Relaxed structures: Fm-3m Al(111) on R-3m Bi2Te2S(0001)

9 cells of Al(111) on 4 of Bi2Te2S(0001), with [01-1] along [1-210]; the film is strained by +0.9% and +0.9% in the plane and −0.6% along its normal. The learned potential PET-MAD placed the film on the substrate, for up to three pairs of terminations. DFT then relaxed up to 6 Å on each side of the interface, with the rest of the substrate held and the rest of the film rigid, and the same atoms of each slab alone.

The interface (Al54Bi24S12Te24), relaxed in r2SCAN+rVV10:
114
Lattice="8.5184 0 0 -4.2592 7.3771 0 0 0 56" pbc="T T F"
Te 0.006 0.003 7.168
Te 4.265 0.003 7.168
Te -2.124 3.692 7.168
Te 2.136 3.692 7.168
Bi 2.135 1.235 8.94
Bi 6.394 1.235 8.94
Bi 0.005 4.924 8.94
Bi 4.264 4.924 8.94
S 0.005 2.462 10.682
S 4.264 2.462 10.682
S -2.125 6.15 10.682
S 2.134 6.15 10.682
Bi 0 0 12.406
Bi 4.259 0 12.406
Bi -2.13 3.689 12.406
Bi 2.13 3.689 12.406
Te 2.13 1.23 14.183
Te 6.389 1.23 14.183
Te 0 4.918 14.183
Te 4.259 4.918 14.183
Te 0 2.459 17.363
Te 4.259 2.459 17.363
Te -2.13 6.148 17.363
Te 2.13 6.148 17.363
Bi 0 0 19.14
Bi 4.259 0 19.14
Bi -2.13 3.689 19.14
Bi 2.13 3.689 19.14
S 2.13 1.23 20.87
S 6.389 1.23 20.87
S 0 4.918 20.87
S 4.259 4.918 20.87
Bi 0 2.459 22.6
Bi 4.259 2.459 22.6
Bi -2.13 6.148 22.6
Bi 2.13 6.148 22.6
Te 0 0 24.377
Te 4.259 0 24.377
Te -2.13 3.689 24.377
Te 2.13 3.689 24.377
Te 2.13 1.23 27.556
Te 6.389 1.23 27.556
Te 0 4.918 27.556
Te 4.259 4.918 27.556
Bi 0 2.459 29.334
Bi 4.259 2.459 29.334
Bi -2.13 6.148 29.334
Bi 2.13 6.148 29.334
S 0.001 7.375 31.041
S 0.002 0.01 31.052
S -2.118 3.684 31.054
S 2.121 3.682 31.053
Bi 2.141 1.221 32.756
Bi 6.368 1.22 32.755
Bi -0.004 4.94 32.754
Bi 4.252 4.923 32.781
Te -0.012 2.464 34.528
Te 4.25 2.466 34.602
Te 2.128 6.149 34.609
Te -2.142 6.153 34.604
Al -0.029 2.429 37.527
Al 2.796 2.426 37.577
Al 5.667 2.43 37.586
Al -1.44 4.874 37.589
Al 1.385 4.875 37.571
Al 4.235 4.887 37.603
Al -0.025 7.346 37.639
Al -2.874 7.363 37.575
Al 2.819 7.361 37.566
Al -0.01 0.789 39.916
Al 2.817 0.787 39.931
Al 5.671 0.789 39.926
Al -1.429 3.238 39.918
Al 1.402 3.234 39.916
Al 4.245 3.24 39.919
Al -2.853 5.701 39.92
Al -0.017 5.692 39.927
Al 2.829 5.699 39.913
Al 1.435 1.585 42.208
Al 4.275 1.585 42.208
Al 7.114 1.585 42.208
Al 0.015 4.044 42.208
Al 2.855 4.044 42.208
Al 5.694 4.044 42.208
Al -1.404 6.503 42.208
Al 1.435 6.503 42.208
Al 4.275 6.503 42.208
Al 0.015 2.405 44.491
Al 2.855 2.405 44.491
Al 5.694 2.405 44.491
Al -1.404 4.864 44.491
Al 1.435 4.864 44.491
Al 4.275 4.864 44.491
Al -2.824 7.323 44.491
Al 0.015 7.323 44.491
Al 2.855 7.323 44.491
Al 0.019 0.765 46.771
Al 2.859 0.765 46.771
Al 5.698 0.765 46.771
Al -1.401 3.224 46.771
Al 1.439 3.224 46.771
Al 4.278 3.224 46.771
Al -2.82 5.683 46.771
Al 0.019 5.683 46.771
Al 2.859 5.683 46.771
Al 1.441 1.579 49.076
Al 4.281 1.579 49.076
Al 7.12 1.579 49.076
Al 0.021 4.038 49.076
Al 2.861 4.038 49.076
Al 5.7 4.038 49.076
Al -1.398 6.497 49.076
Al 1.441 6.497 49.076
Al 4.281 6.497 49.076

The strained slab of Fm-3m Al(111) alone (Al54), relaxed in r2SCAN+rVV10:
54
Lattice="8.5184 0 0 -4.2592 7.3771 0 0 0 25.6" pbc="T T F"
Al -0.04 2.438 7.035
Al 2.799 2.438 7.035
Al 5.639 2.438 7.035
Al -1.46 4.897 7.035
Al 1.38 4.897 7.035
Al 4.219 4.897 7.035
Al -2.88 7.356 7.035
Al -0.04 7.356 7.035
Al 2.799 7.356 7.035
Al -0.037 0.799 9.373
Al 2.802 0.799 9.373
Al 5.642 0.799 9.373
Al -1.457 3.258 9.373
Al 1.382 3.258 9.373
Al 4.222 3.258 9.373
Al -2.877 5.717 9.373
Al -0.037 5.717 9.373
Al 2.802 5.717 9.373
Al 1.4 1.611 11.658
Al 4.24 1.611 11.658
Al 7.079 1.611 11.658
Al -0.019 4.07 11.658
Al 2.82 4.07 11.658
Al 5.66 4.07 11.658
Al -1.439 6.529 11.658
Al 1.4 6.529 11.658
Al 4.24 6.529 11.658
Al -0.019 2.43 13.941
Al 2.82 2.43 13.941
Al 5.66 2.43 13.941
Al -1.439 4.889 13.941
Al 1.4 4.889 13.941
Al 4.24 4.889 13.941
Al -2.859 7.348 13.941
Al -0.019 7.348 13.941
Al 2.82 7.348 13.941
Al -0.016 0.79 16.221
Al 2.824 0.79 16.221
Al 5.663 0.79 16.221
Al -1.435 3.249 16.221
Al 1.404 3.249 16.221
Al 4.244 3.249 16.221
Al -2.855 5.708 16.221
Al -0.016 5.708 16.221
Al 2.824 5.708 16.221
Al 1.407 1.605 18.526
Al 4.246 1.605 18.526
Al 7.085 1.605 18.526
Al -0.013 4.064 18.526
Al 2.826 4.064 18.526
Al 5.666 4.064 18.526
Al -1.433 6.523 18.526
Al 1.406 6.523 18.526
Al 4.246 6.523 18.526
